Relaxed structures: P4/mmm CoPt(100) on Cc Ga2Se3(010)

4 cells of CoPt(100) on 1 of Ga2Se3(010), with [02-1] along [001]; the film is strained by +4.7% and +1.4% in the plane and −3.4% along its normal. The learned potential PET-MAD placed the film on the substrate, for up to three pairs of terminations. DFT then relaxed up to 6 Å on each side of the interface, with the rest of the substrate held and the rest of the film rigid, and the same atoms of each slab alone.

The interface (20 Co, 16 Ga, 20 Pt and 24 Se atoms), relaxed in r2SCAN+rVV10:
80
Lattice="6.6577 0 0 -2.1419 6.3271 0 0 0 48" pbc="T T F"
Se 2.2 5.337 6.619
Se 0.116 2.292 6.772
Ga 6.29 0.073 7.227
Se 3.291 2.235 8.604
Ga 5.602 2.98 8.708
Ga 1.281 6.078 8.688
Se -1.085 5.409 8.893
Ga 2.27 3.164 10.631
Se 0.042 2.112 10.721
Se 2.345 5.493 10.703
Se 3.365 2.11 12.565
Ga 5.58 3.166 12.629
Se -0.95 5.497 12.585
Se 2.21 5.426 14.447
Ga 4.553 6.135 14.522
Ga 2.296 2.971 14.594
Se -0.048 2.263 14.669
Ga 3.322 0.002 16.487
Se 3.45 2.333 16.531
Se -1.035 5.274 16.551
Se 0.121 2.333 18.417
Se 2.294 5.274 18.397
Ga 6.651 0.002 18.461
Se 3.281 2.263 20.279
Ga 5.624 2.971 20.354
Ga 1.225 6.135 20.426
Se -1.119 5.426 20.501
Ga 2.251 3.166 22.319
Se 0.036 2.11 22.383
Se 2.379 5.497 22.363
Se -0.909 5.518 24.196
Se 3.376 2.149 24.258
Ga -1.058 3.196 24.29
Ga -2.014 6.168 26.149
Ga 2.29 3.112 26.233
Se 2.212 5.54 26.217
Se -0.063 2.306 26.334
Se 2.799 1.88 28.249
Se -1.501 5.037 28.243
Ga 2.239 5.74 28.654
Co -0.043 0.19 30.018
Co 4.543 1.72 29.983
Co 2.221 3.351 29.995
Co 0.132 4.86 29.971
Pt 2.21 0.927 31.096
Pt 0.034 2.511 31.069
Pt 4.495 4.075 31.096
Pt 2.269 5.656 31.119
Co -0.014 0.142 32.473
Co 4.461 1.712 32.468
Co 2.265 3.291 32.506
Co 0.047 4.884 32.495
Pt 2.228 0.921 33.732
Pt 0.033 2.507 33.732
Pt 4.487 4.084 33.732
Pt 2.298 5.679 33.737
Co 0.005 0.136 35.063
Co 4.463 1.718 35.063
Co 2.263 3.3 35.063
Co 0.063 4.881 35.063
Pt 2.234 0.927 36.354
Pt 0.034 2.509 36.354
Pt 4.492 4.09 36.354
Pt 2.292 5.672 36.354
Co 0.005 0.136 37.645
Co 4.463 1.718 37.645
Co 2.263 3.3 37.645
Co 0.063 4.881 37.645
Pt 2.234 0.927 38.935
Pt 0.034 2.509 38.935
Pt 4.492 4.09 38.935
Pt 2.292 5.672 38.935
Co 0.005 0.136 40.226
Co 4.463 1.718 40.226
Co 2.263 3.3 40.226
Co 0.063 4.881 40.226
Pt 2.234 0.927 41.517
Pt 0.034 2.509 41.517
Pt 4.492 4.09 41.517
Pt 2.292 5.672 41.517

The strained slab of P4/mmm CoPt(100) alone (20 Co and 20 Pt atoms), relaxed in r2SCAN+rVV10:
40
Lattice="6.6577 0 0 -2.1419 6.3271 0 0 0 25.6" pbc="T T F"
Co 0.047 0.135 7.225
Co 4.504 1.717 7.203
Co 2.305 3.298 7.225
Co 0.104 4.881 7.203
Pt 2.281 0.921 8.116
Pt 0.072 2.51 8.127
Pt 4.539 4.085 8.116
Pt 2.33 5.673 8.127
Co 0.031 0.146 9.625
Co 4.477 1.736 9.622
Co 2.289 3.31 9.625
Co 0.077 4.9 9.622
Pt 2.248 0.946 10.817
Pt 0.051 2.525 10.821
Pt 4.505 4.11 10.817
Pt 2.309 5.689 10.821
Co 0.028 0.148 12.155
Co 4.486 1.73 12.155
Co 2.286 3.312 12.155
Co 0.086 4.893 12.155
Pt 2.257 0.939 13.445
Pt 0.057 2.521 13.445
Pt 4.515 4.103 13.445
Pt 2.315 5.684 13.445
Co 0.028 0.148 14.736
Co 4.486 1.73 14.736
Co 2.286 3.312 14.736
Co 0.086 4.893 14.736
Pt 2.257 0.939 16.027
Pt 0.057 2.521 16.027
Pt 4.515 4.103 16.027
Pt 2.315 5.684 16.027
Co 0.028 0.148 17.318
Co 4.486 1.73 17.318
Co 2.286 3.312 17.318
Co 0.086 4.893 17.318
Pt 2.257 0.939 18.609
Pt 0.057 2.521 18.609
Pt 4.515 4.103 18.609
Pt 2.315 5.684 18.609

The interface (20 Co, 16 Ga, 20 Pt and 24 Se atoms), relaxed in r2SCAN+rVV10:
80
Lattice="6.6577 0 0 -2.1419 6.3271 0 0 0 48" pbc="T T F"
Se 2.2 5.337 6.518
Se 0.116 2.292 6.67
Ga 6.29 0.073 7.125
Se 3.291 2.235 8.503
Ga 5.602 2.98 8.606
Ga 1.281 6.078 8.586
Se -1.085 5.409 8.791
Ga 2.27 3.164 10.529
Se 0.042 2.112 10.619
Se 2.345 5.493 10.602
Se 3.365 2.11 12.463
Ga 5.58 3.166 12.527
Se -0.95 5.497 12.483
Se 2.21 5.426 14.345
Ga 4.553 6.135 14.42
Ga 2.296 2.971 14.492
Se -0.048 2.263 14.567
Ga 3.322 0.002 16.385
Se 3.45 2.333 16.429
Se -1.035 5.274 16.449
Se 0.121 2.333 18.316
Se 2.294 5.274 18.295
Ga 6.651 0.002 18.36
Se 3.281 2.263 20.177
Ga 5.624 2.971 20.253
Ga 1.225 6.135 20.325
Se -1.119 5.426 20.4
Ga 2.251 3.166 22.218
Se 0.036 2.11 22.282
Se 2.379 5.497 22.262
Se -0.94 5.513 24.043
Se 3.384 2.113 24.114
Ga -1.063 3.198 24.163
Ga 4.546 6.063 25.981
Ga 2.265 3.04 26.069
Se -0.037 2.274 26.174
Se 2.191 5.505 26.163
Se 3.8 2.852 27.935
Se -0.779 6.21 27.999
Ga 2.233 5.489 28.656
Pt 4.287 1.4 29.836
Pt 2.285 3.222 29.829
Pt 0.04 4.772 29.831
Pt 4.371 6.195 29.877
Co -0.033 2.304 31.189
Co 2.122 0.735 31.284
Co 4.445 3.862 31.267
Co 2.198 5.45 31.323
Pt 4.397 1.51 32.477
Pt 2.143 3.045 32.48
Pt -0.038 4.625 32.479
Pt 4.438 6.257 32.505
Co 2.152 0.691 33.804
Co -0.061 2.282 33.835
Co 4.378 3.868 33.799
Co 2.2 5.447 33.822
Pt 4.368 1.49 35.124
Pt 2.168 3.072 35.124
Pt -0.032 4.654 35.124
Pt 4.426 6.236 35.124
Co 2.139 0.699 36.415
Co -0.061 2.281 36.415
Co 4.397 3.863 36.415
Co 2.197 5.445 36.415
Pt 4.368 1.49 37.706
Pt 2.168 3.072 37.706
Pt -0.032 4.654 37.706
Pt 4.426 6.236 37.706
Co 2.139 0.699 38.997
Co -0.061 2.281 38.997
Co 4.397 3.863 38.997
Co 2.197 5.445 38.997
Pt 4.368 1.49 40.288
Pt 2.168 3.072 40.288
Pt -0.032 4.654 40.288
Pt 4.426 6.236 40.288
Co 2.139 0.699 41.578
Co -0.061 2.281 41.578
Co 4.397 3.863 41.578
Co 2.197 5.445 41.578

The strained slab of P4/mmm CoPt(100) alone (20 Co and 20 Pt atoms), relaxed in r2SCAN+rVV10:
40
Lattice="6.6577 0 0 -2.1419 6.3271 0 0 0 25.6" pbc="T T F"
Pt 4.375 1.493 6.955
Pt 2.175 3.075 6.955
Pt -0.025 4.657 6.955
Pt 4.433 6.238 6.955
Co 2.146 0.702 8.233
Co -0.054 2.284 8.233
Co 4.404 3.866 8.233
Co 2.204 5.448 8.233
Pt 4.375 1.493 9.548
Pt 2.175 3.075 9.548
Pt -0.025 4.657 9.548
Pt 4.433 6.238 9.548
Co 2.146 0.702 10.881
Co -0.054 2.284 10.881
Co 4.404 3.866 10.881
Co 2.204 5.447 10.881
Pt 4.375 1.493 12.155
Pt 2.175 3.075 12.155
Pt -0.025 4.657 12.155
Pt 4.433 6.238 12.155
Co 2.146 0.702 13.445
Co -0.054 2.284 13.445
Co 4.404 3.866 13.445
Co 2.204 5.447 13.445
Pt 4.375 1.493 14.736
Pt 2.175 3.075 14.736
Pt -0.025 4.657 14.736
Pt 4.433 6.238 14.736
Co 2.146 0.702 16.027
Co -0.054 2.284 16.027
Co 4.404 3.866 16.027
Co 2.204 5.447 16.027
Pt 4.375 1.493 17.318
Pt 2.175 3.075 17.318
Pt -0.025 4.657 17.318
Pt 4.433 6.238 17.318
Co 2.146 0.702 18.609
Co -0.054 2.284 18.609
Co 4.404 3.866 18.609
Co 2.204 5.447 18.609
